Relaxed structures from a DFT study of a regular In-O bond near the interface of amorphous HfO2 on amorphous In3GaZn2O8

They can include metastable forms and reference structures, such as a clean host or a free molecule. Learned potentials proposed many of the starting structures, and made any amorphous part.

A reaction's end (Ga10H2Hf40In30O160Zn20), relaxed in HSE06:
262
Lattice="11 0 0 0 11 0 0 0 26.6804" pbc="T T T"
O 4.343 5.787 0.325
In 1.715 9.249 0.265
O 5.033 0.04 0.536
O 3.474 8.295 0.723
Ga 0.832 4.08 0.757
O 10.512 5.402 0.918
In 9.635 1.828 0.96
Zn 5.058 1.898 1.108
O 0.408 7.793 1.12
O 7.034 5.321 1.43
Zn 6.909 7.407 1.415
O 7.425 9.672 1.469
O 8.861 7.366 1.575
In 9.612 9.41 1.795
In 1.906 0.947 1.933
O 0.608 2.596 1.923
O 0.7 10.221 1.903
O 1.943 5.072 1.97
In 4.849 9.531 1.96
In 3.66 6.536 2.099
Zn 7.208 0.423 2.277
In 8.905 5.278 2.347
O 3.559 2.162 2.445
Zn 5.942 4.141 2.441
Ga 0.738 6.47 2.402
O 9.228 0.419 2.492
O 6.444 2.294 2.513
O 9.177 3.216 2.768
O 5.379 7.64 2.754
O 3.111 10.417 2.933
Zn 3.025 3.834 3.276
O 2.123 7.371 3.267
O 4.608 5.051 3.436
O 5.77 10.718 3.553
O 10.506 5.979 3.657
In 1.529 9.26 3.704
Zn 4.211 0.854 3.85
O 10.258 9.114 3.89
Zn 7.776 2.432 3.962
In 0.012 3.357 3.999
O 7.917 5.648 4.227
O 0.651 1.283 4.323
In 9.931 0.125 4.539
In 5.764 6.609 4.634
In 9.236 7.4 4.661
O 1.856 3.994 4.773
O 7.282 8.123 4.866
O 8.007 0.692 4.967
In 6.629 9.959 5.328
O 3.46 1.298 5.516
O 9.814 3.675 5.637
O 7.075 3.108 5.665
O 3.823 6.899 5.689
Ga 8.108 4.666 5.833
O 1.846 9.293 5.76
In 2.609 5.249 6.241
In 1.522 1.105 6.256
O 6.332 5.541 6.295
O 4.737 9.696 6.342
O 9.938 7.906 6.536
Ga 3.347 8.457 6.532
O 10.65 0.013 6.553
Zn 5.524 3.625 6.82
Ga 4.249 0.393 6.925
In 7.598 1.456 6.976
Zn 0.321 9.164 6.994
O 7.405 10.39 7.22
O 5.537 1.586 7.412
O 8.852 5.317 7.423
O 3.848 4.223 7.49
O 1.052 5.475 7.546
In 10.569 3.955 7.669
O 2.724 0.26 7.926
O 0.845 2.236 7.92
Ga 9.201 7.031 7.929
O 9.076 2.315 8.072
Zn 6.399 6.123 8.089
O 2.828 8.085 8.275
In 10.287 0.598 8.576
O 6.421 4.141 8.66
O 7.597 7.566 8.7
O 0.431 9.724 8.913
Zn 1.492 6.651 9.041
In 6.993 9.6 9.071
Zn 2.128 1.96 9.339
O 10.445 7.056 9.31
Zn 5.393 1.322 9.419
In 4.452 4.442 9.507
In 2.574 9.77 9.533
O 5.047 10.393 9.591
O 5.28 6.556 9.681
O 8.958 10.113 9.72
O 7.244 1.407 9.779
In 8.018 3.44 9.765
O 10.054 4.248 9.796
O 3.944 2.434 9.962
Ga 10.329 8.836 10.22
O 2.801 5.486 10.364
O 10.377 1.23 10.526
O 2.193 0.423 10.704
O 1.567 7.863 10.739
Ga 9.819 5.921 10.79
In 3.74 7.269 10.91
In 6.923 6.991 11.005
O 8.054 5.3 11.17
O 6.647 9.026 11.169
In 8.46 0.657 11.261
O 1.663 2.936 11.266
O 9.118 7.678 11.284
O 5.501 4.211 11.393
O 3.59 9.204 11.549
In 10.604 3.042 11.643
H 5.737 3.298 11.588
Ga 5.199 10.116 11.572
Zn 0.643 0.333 11.832
O 8.515 2.757 11.808
In 3.413 1.716 11.91
O 10.802 9.586 11.974
O 5.383 0.909 12.233
In 2.037 4.75 12.196
O 10.893 5.247 12.165
O 5.187 6.724 12.496
In 1.28 8.267 12.794
H 3.639 3.907 12.923
Zn 8.051 4.27 12.94
O 8.056 10.705 13.023
Ga 4.977 4.968 13.129
In 9.037 8.776 13.056
O 10.775 1.451 13.165
O 2.224 6.452 13.44
O 2.557 0.923 13.604
O 5.217 9.847 13.665
O 6.404 4.079 13.85
O 10.601 7.544 13.885
O 1.105 3.859 13.986
O 7.64 7.639 14.002
Zn 5.774 7.976 13.956
Hf 6.322 0.427 14.255
O 9.231 4.643 14.424
Hf 0.033 5.635 14.404
Zn 3.375 10.3 14.366
Zn 9.729 0.687 14.71
Hf 1.121 1.974 14.724
O 2.215 8.736 14.656
O 4.352 5.331 14.958
O 5.178 1.943 15.107
O 8.022 0.42 15.416
Hf 3.099 6.934 15.368
O 0.438 10.916 15.407
Zn 8.281 6.729 15.537
O 10.365 2.387 15.691
O 4.842 7.991 15.669
Hf 5.786 3.937 15.785
O 1.496 5.829 15.941
O 2.417 2.368 16.236
O 5.79 10.768 16.179
O 10.013 5.989 16.267
O 3.078 10.723 16.303
O 7.468 2.823 16.396
Hf 9.243 3.89 16.422
O 6.954 5.463 16.387
Hf 1.346 9.727 16.695
Hf 4.297 1.228 16.846
O 7.625 7.958 17.039
Hf 5.78 8.934 17.19
Hf 7.763 0.954 17.341
O 4.607 3.412 17.345
O 2.457 7.832 17.296
O 10.774 8.308 17.405
O 0.099 4.1 17.611
Hf 0.618 6.436 17.693
O 9.445 10.707 17.683
Hf 1.986 3.328 17.914
O 8.621 4.667 18.215
O 5.911 1.287 18.321
O 9.203 2.082 18.296
Hf 7.073 6.031 18.347
Hf 9.009 8.832 18.342
O 5.289 7.394 18.425
O 4.471 9.892 18.533
O 7.188 10.038 18.515
O 1.261 10.679 18.488
O 3.332 1.897 18.685
O 2.154 5.175 18.752
O 0.872 2.144 19.141
Hf 10.459 0.575 19.249
O 5.962 4.815 19.313
Hf 5.212 3.008 19.445
Hf 10.026 3.683 19.445
Hf 3.594 8.147 19.385
O 10.664 5.879 19.529
O 8.334 7.205 19.496
O 1.477 7.72 19.76
O 9.992 9.501 20.008
Hf 5.868 10.697 20.029
Hf 2.474 0.684 20.093
O 6.795 2.454 20.519
O 4.493 1.04 20.727
O 9.811 1.952 20.731
O 8.687 4.517 20.737
Hf 1.512 5.783 20.659
O 3.609 6.575 20.67
O 2.697 9.717 20.742
O 5.053 9.035 20.913
O 0.621 0.195 21.016
O 0.461 4.003 21.056
Hf 9.285 6.354 21.143
O 4.282 3.7 21.156
Hf 0.687 9.084 21.195
O 7.301 10.642 21.381
O 2.288 1.934 21.724
O 0.09 6.99 21.898
Hf 7.468 3.493 22.001
Hf 0.306 2.158 22.087
O 8.03 7.622 22.103
Hf 4.383 5.501 22.234
O 6.4 5.22 22.393
O 2.249 5.641 22.553
Hf 3.887 9.149 22.595
Hf 4.14 2.154 22.653
Hf 8.199 9.537 22.664
O 1.948 8.573 22.827
O 10.213 9.413 22.805
O 4.198 0.042 23.124
O 8.85 5.373 23.087
O 6.181 2.367 23.271
O 8.876 2.629 23.291
O 4.778 7.384 23.281
O 4.03 4.057 23.641
O 0.592 0.686 23.731
O 0.412 3.255 23.829
Hf 7.264 6.595 23.805
Hf 1.342 6.879 23.83
O 7.278 8.655 24.268
O 8.607 10.923 24.256
O 3.201 1.832 24.563
Hf 9.709 4.223 24.557
Hf 7.526 1.716 24.684
Hf 10.505 10.259 24.692
O 6.131 0.202 24.949
O 10.929 5.92 24.914
O 3.734 9.216 24.855
O 5.755 5.817 25.001
O 2.803 6.32 25.057
O 0.584 8.518 25.246
Hf 4.123 0.129 25.266
Hf 1.163 1.911 25.265
O 8.035 3.517 25.501
O 8.413 6.264 25.491
Hf 3.845 4.351 25.605
Hf 4.487 7.408 25.587
Hf 7.298 9.902 26.073
O 10.842 0.582 26.2
O 10.592 3.133 26.22
O 9.299 9.162 26.221
O 2.161 3.52 26.283
Zn 6.755 4.704 26.309
O 5.263 3.202 26.406
Hf 10.029 7.123 26.365
O 2.374 0.305 26.511
O 7.947 0.971 26.64
O 6.04 8.318 26.556
